Relaxed structures: Zr3S2Te4

In Zr3S2Te4, every Zr atom was replaced by Ti, Mo or Sn. Each began in the structure of Zr3S2Te4, and the atoms and the lattice relaxed within its symmetry.

Zr3S2Te4 (P3m1), relaxed in rVV10 (our DFT code):
{"group": "P3m1", "cell": {"a": 3.898, "c": 19.547}, "sites": [["S", "1a", 0, 0, 0.058], ["S", "1a", 0, 0, 0.7352], ["Te", "1a", 0, 0, 0.4069], ["Te", "1c", "2/3", "1/3", 0.2163], ["Te", "1c", "2/3", "1/3", 0.5714], ["Te", "1c", "2/3", "1/3", 0.8943], ["Zr", "1b", "1/3", "2/3", 0.3117], ["Zr", "1b", "1/3", "2/3", 0.6697], ["Zr", "1b", "1/3", "2/3", 0.9927]]}

Zr3S2Te4 (P3m1), relaxed in vdW-DF3-opt2 (Quantum ESPRESSO):
{"group": "P3m1", "cell": {"a": 3.83, "c": 19.427}, "sites": [["S", "1a", 0, 0, 0.0591], ["S", "1a", 0, 0, 0.7355], ["Te", "1a", 0, 0, 0.4075], ["Te", "1c", "2/3", "1/3", 0.2164], ["Te", "1c", "2/3", "1/3", 0.5704], ["Te", "1c", "2/3", "1/3", 0.8941], ["Zr", "1b", "1/3", "2/3", 0.3121], ["Zr", "1b", "1/3", "2/3", 0.6687], ["Zr", "1b", "1/3", "2/3", 0.9925]]}

Zr3S2Te4 (P3m1), relaxed in r2SCAN+rVV10 (our DFT code):
{"group": "P3m1", "cell": {"a": 3.88, "c": 19.501}, "sites": [["S", "1a", 0, 0, 0.0572], ["S", "1a", 0, 0, 0.7333], ["Te", "1a", 0, 0, 0.4054], ["Te", "1c", "2/3", "1/3", 0.2187], ["Te", "1c", "2/3", "1/3", 0.5723], ["Te", "1c", "2/3", "1/3", 0.8962], ["Zr", "1b", "1/3", "2/3", 0.3122], ["Zr", "1b", "1/3", "2/3", 0.6686], ["Zr", "1b", "1/3", "2/3", 0.9925]]}

Zr3S2Te4 (P3m1), relaxed in LDA (SIESTA):
{"group": "P3m1", "cell": {"a": 3.757, "c": 18.837}, "sites": [["S", "1a", 0, 0, 0.0614], ["S", "1a", 0, 0, 0.738], ["Te", "1a", 0, 0, 0.4107], ["Te", "1c", "2/3", "1/3", 0.2137], ["Te", "1c", "2/3", "1/3", 0.5676], ["Te", "1c", "2/3", "1/3", 0.8911], ["Zr", "1b", "1/3", "2/3", 0.3125], ["Zr", "1b", "1/3", "2/3", 0.6689], ["Zr", "1b", "1/3", "2/3", 0.9925]]}

Ti3S2Te4 (P3m1), relaxed in rVV10 (our DFT code):
{"group": "P3m1", "cell": {"a": 3.682, "c": 19.421}, "sites": [["S", "1a", 0, 0, 0.0559], ["S", "1a", 0, 0, 0.7343], ["Te", "1a", 0, 0, 0.4008], ["Te", "1c", "2/3", "1/3", 0.2163], ["Te", "1c", "2/3", "1/3", 0.5758], ["Te", "1c", "2/3", "1/3", 0.8973], ["Ti", "1b", "1/3", "2/3", 0.3087], ["Ti", "1b", "1/3", "2/3", 0.6728], ["Ti", "1b", "1/3", "2/3", 0.9944]]}

Ti3S2Te4 (P3m1), relaxed in vdW-DF3-opt2 (Quantum ESPRESSO):
{"group": "P3m1", "cell": {"a": 3.624, "c": 19.202}, "sites": [["S", "1a", 0, 0, 0.0569], ["S", "1a", 0, 0, 0.735], ["Te", "1a", 0, 0, 0.4011], ["Te", "1c", "2/3", "1/3", 0.216], ["Te", "1c", "2/3", "1/3", 0.5752], ["Te", "1c", "2/3", "1/3", 0.8971], ["Ti", "1b", "1/3", "2/3", 0.3088], ["Ti", "1b", "1/3", "2/3", 0.6721], ["Ti", "1b", "1/3", "2/3", 0.9941]]}

Ti3S2Te4 (P3m1), relaxed in LDA (SIESTA):
{"group": "P3m1", "cell": {"a": 3.564, "c": 18.5}, "sites": [["S", "1a", 0, 0, 0.0591], ["S", "1a", 0, 0, 0.7368], ["Te", "1a", 0, 0, 0.4052], ["Te", "1c", "2/3", "1/3", 0.2139], ["Te", "1c", "2/3", "1/3", 0.5717], ["Te", "1c", "2/3", "1/3", 0.8939], ["Ti", "1b", "1/3", "2/3", 0.31], ["Ti", "1b", "1/3", "2/3", 0.6717], ["Ti", "1b", "1/3", "2/3", 0.994]]}

Mo3S2Te4 (P3m1), unstable to distortion according to a learned potential, relaxed in rVV10 (our DFT code):
{"group": "P3m1", "cell": {"a": 3.466, "c": 20.432}, "sites": [["Mo", "1b", "1/3", "2/3", 0.3045], ["Mo", "1b", "1/3", "2/3", 0.6742], ["Mo", "1b", "1/3", "2/3", 0.992], ["S", "1a", 0, 0, 0.0609], ["S", "1a", 0, 0, 0.7431], ["Te", "1a", 0, 0, 0.398], ["Te", "1c", "2/3", "1/3", 0.211], ["Te", "1c", "2/3", "1/3", 0.5772], ["Te", "1c", "2/3", "1/3", 0.8953]]}

Mo3S2Te4 (P3m1), unstable to distortion according to a learned potential, relaxed in vdW-DF3-opt2 (Quantum ESPRESSO):
{"group": "P3m1", "cell": {"a": 3.401, "c": 20.361}, "sites": [["Mo", "1b", "1/3", "2/3", 0.3035], ["Mo", "1b", "1/3", "2/3", 0.6744], ["Mo", "1b", "1/3", "2/3", 0.9922], ["S", "1a", 0, 0, 0.0617], ["S", "1a", 0, 0, 0.7441], ["Te", "1a", 0, 0, 0.3968], ["Te", "1c", "2/3", "1/3", 0.2101], ["Te", "1c", "2/3", "1/3", 0.5777], ["Te", "1c", "2/3", "1/3", 0.8957]]}

Mo3S2Te4 (P3m1), unstable to distortion according to a learned potential, relaxed in LDA (SIESTA):
{"group": "P3m1", "cell": {"a": 3.371, "c": 19.674}, "sites": [["Mo", "1b", "1/3", "2/3", 0.3025], ["Mo", "1b", "1/3", "2/3", 0.6764], ["Mo", "1b", "1/3", "2/3", 0.9923], ["S", "1a", 0, 0, 0.0632], ["S", "1a", 0, 0, 0.747], ["Te", "1a", 0, 0, 0.3986], ["Te", "1c", "2/3", "1/3", 0.2066], ["Te", "1c", "2/3", "1/3", 0.5767], ["Te", "1c", "2/3", "1/3", 0.893]]}

Sn3S2Te4 (P3m1), relaxed in rVV10 (our DFT code):
{"group": "P3m1", "cell": {"a": 4.231, "c": 16.882}, "sites": [["S", "1a", 0, 0, 0.0763], ["S", "1a", 0, 0, 0.7502], ["Sn", "1b", "1/3", "2/3", 0.3079], ["Sn", "1b", "1/3", "2/3", 0.6682], ["Sn", "1b", "1/3", "2/3", 0.989], ["Te", "1a", 0, 0, 0.4199], ["Te", "1c", "2/3", "1/3", 0.2029], ["Te", "1c", "2/3", "1/3", 0.5565], ["Te", "1c", "2/3", "1/3", 0.8854]]}

Sn3S2Te4 (P3m1), relaxed in vdW-DF3-opt2 (Quantum ESPRESSO):
{"group": "P3m1", "cell": {"a": 4.152, "c": 16.748}, "sites": [["S", "1a", 0, 0, 0.0755], ["S", "1a", 0, 0, 0.7515], ["Sn", "1b", "1/3", "2/3", 0.3081], ["Sn", "1b", "1/3", "2/3", 0.6684], ["Sn", "1b", "1/3", "2/3", 0.9887], ["Te", "1a", 0, 0, 0.4192], ["Te", "1c", "2/3", "1/3", 0.2025], ["Te", "1c", "2/3", "1/3", 0.5579], ["Te", "1c", "2/3", "1/3", 0.8845]]}

Sn3S2Te4 (P3m1), relaxed in LDA (SIESTA):
{"group": "P3m1", "cell": {"a": 4.114, "c": 16.194}, "sites": [["S", "1a", 0, 0, 0.0764], ["S", "1a", 0, 0, 0.7567], ["Sn", "1b", "1/3", "2/3", 0.3063], ["Sn", "1b", "1/3", "2/3", 0.671], ["Sn", "1b", "1/3", "2/3", 0.9883], ["Te", "1a", 0, 0, 0.4184], ["Te", "1c", "2/3", "1/3", 0.1978], ["Te", "1c", "2/3", "1/3", 0.5597], ["Te", "1c", "2/3", "1/3", 0.8816]]}

Sn3S2Te4 (P3m1), held on the lattice of Zr3S2Te4, relaxed in rVV10 (our DFT code):
{"group": "P3m1", "cell": {"a": 3.898, "c": 19.547}, "sites": [["S", "1a", 0, 0, 0.0671], ["S", "1a", 0, 0, 0.743], ["Sn", "1b", "1/3", "2/3", 0.3105], ["Sn", "1b", "1/3", "2/3", 0.6677], ["Sn", "1b", "1/3", "2/3", 0.9912], ["Te", "1a", 0, 0, 0.4131], ["Te", "1c", "2/3", "1/3", 0.21], ["Te", "1c", "2/3", "1/3", 0.5635], ["Te", "1c", "2/3", "1/3", 0.8903]]}

Sn3S2Te4 (P3m1), held on the lattice of Zr3S2Te4, relaxed in vdW-DF3-opt2 (Quantum ESPRESSO):
{"group": "P3m1", "cell": {"a": 3.83, "c": 19.429}, "sites": [["S", "1a", 0, 0, 0.0678], ["S", "1a", 0, 0, 0.7418], ["Sn", "1b", "1/3", "2/3", 0.3114], ["Sn", "1b", "1/3", "2/3", 0.666], ["Sn", "1b", "1/3", "2/3", 0.9915], ["Te", "1a", 0, 0, 0.4142], ["Te", "1c", "2/3", "1/3", 0.2106], ["Te", "1c", "2/3", "1/3", 0.5622], ["Te", "1c", "2/3", "1/3", 0.8908]]}

Sn3S2Te4 (P3m1), held on the lattice of Zr3S2Te4, relaxed in r2SCAN+rVV10 (our DFT code):
{"group": "P3m1", "cell": {"a": 3.88, "c": 19.502}, "sites": [["S", "1a", 0, 0, 0.0621], ["S", "1a", 0, 0, 0.7396], ["Sn", "1b", "1/3", "2/3", 0.3096], ["Sn", "1b", "1/3", "2/3", 0.6668], ["Sn", "1b", "1/3", "2/3", 0.9888], ["Te", "1a", 0, 0, 0.4048], ["Te", "1c", "2/3", "1/3", 0.2155], ["Te", "1c", "2/3", "1/3", 0.5732], ["Te", "1c", "2/3", "1/3", 0.8958]]}

Sn3S2Te4 (P3m1), held on the lattice of Zr3S2Te4, relaxed in LDA (SIESTA):
{"group": "P3m1", "cell": {"a": 3.756, "c": 18.841}, "sites": [["S", "1a", 0, 0, 0.0709], ["S", "1a", 0, 0, 0.747], ["Sn", "1b", "1/3", "2/3", 0.3104], ["Sn", "1b", "1/3", "2/3", 0.6682], ["Sn", "1b", "1/3", "2/3", 0.9913], ["Te", "1a", 0, 0, 0.4186], ["Te", "1c", "2/3", "1/3", 0.2053], ["Te", "1c", "2/3", "1/3", 0.5583], ["Te", "1c", "2/3", "1/3", 0.8863]]}
